Crystal record: NaInSnTe4 (I-4)

This crystal was modelled from AgInSnTe4 (I-4; itself a constructed crystal) by replacing Ag by Na.

The geometry is from HSE06 (VASP, 500 eV cutoff) under symmetry constraints. Single-point runs followed with G0W0@r2SCAN (VASP). Values from r2SCAN (VASP) follow a separate relaxation.

Computing times, on virtual CPUs of a shared Intel Xeon server
Method | k-points | One run
HSE06 (VASP) | 3×3×3 | 5.8 min on 8 CPUs
r2SCAN (VASP) | 6×6×6 | 3.5 min on 8 CPUs
ωB97X (VASP) | 3×3×3 | 28 min on 6 CPUs
G0W0@r2SCAN (VASP) | 3×3×3 | 23 min on 16 CPUs
evGW0@r2SCAN (VASP) | 2×2×2 | 7.5 min on 16 CPUs
One run is the wall time to compute the 7-atom cell from scratch, at fixed geometry with those k-points, plus any analysis of its bands, orbitals and charges, which differs between methods. Semilocal runs correct the energies, forces and stresses of HSE06 (VASP) for a coarse k-mesh, and a single run's time leaves them out.

The G0W0@r2SCAN k-mesh misses a band edge, which was reached by a step of 0.27 eV along the r2SCAN bands. Spin-orbit coupling is left out of the properties listed below, though the crystal holds Te. The HSE06 k-mesh is coarse, which can put its gap about 0.05 eV off.

The crystal is tetragonal (I-4). Its primitive cell in fractional coordinates:
a, b, c = 7.512, 7.512, 7.512 Å; α, β, γ = 124.91°, 124.91°, 81.69°
Na 0 0 0
In 0.25 0.75 0.5
Sn 0.5 0.5 0
Te 0.4216 0.8762 0.0132
Te 0.1238 0.137 0.5455
Te 0.863 0.4084 0.9868
Te 0.5916 0.5784 0.4545

Na has 4 Te at 3.13 Å; In has 4 Te at 2.81 Å; Sn has 4 Te at 2.76 Å.

Property | HSE06 | G0W0@r2SCAN | r2SCAN
Band gap (eV) | 2.08 | 2.38 | 1.55
Formation energy (eV/atom) | −0.487 | n/a | −0.502
Volume per atom (Å³) | 39.20 | n/a | 38.88
Harmonic-mean electron mass (m_e) | 0.498 | n/a | 0.480
Harmonic-mean hole mass (m_e) | 1.12 | n/a | 1.03

In HSE06 the gap is indirect. The self-consistent evGW0@r2SCAN in the program VASP gives a band gap of 2.47 eV. ωB97X typically makes a semiconductor's gap 4.2 eV too wide. The hybrid ωB97X in the program VASP disagrees on the band gap, giving 5.98 eV. PBEsol in the program GPAW disagrees on the formation energy, giving −0.325 eV/atom.

At 0 K, the machine-learned potential MACE-MPA-0 finds no imaginary vibration in a supercell of 56 atoms.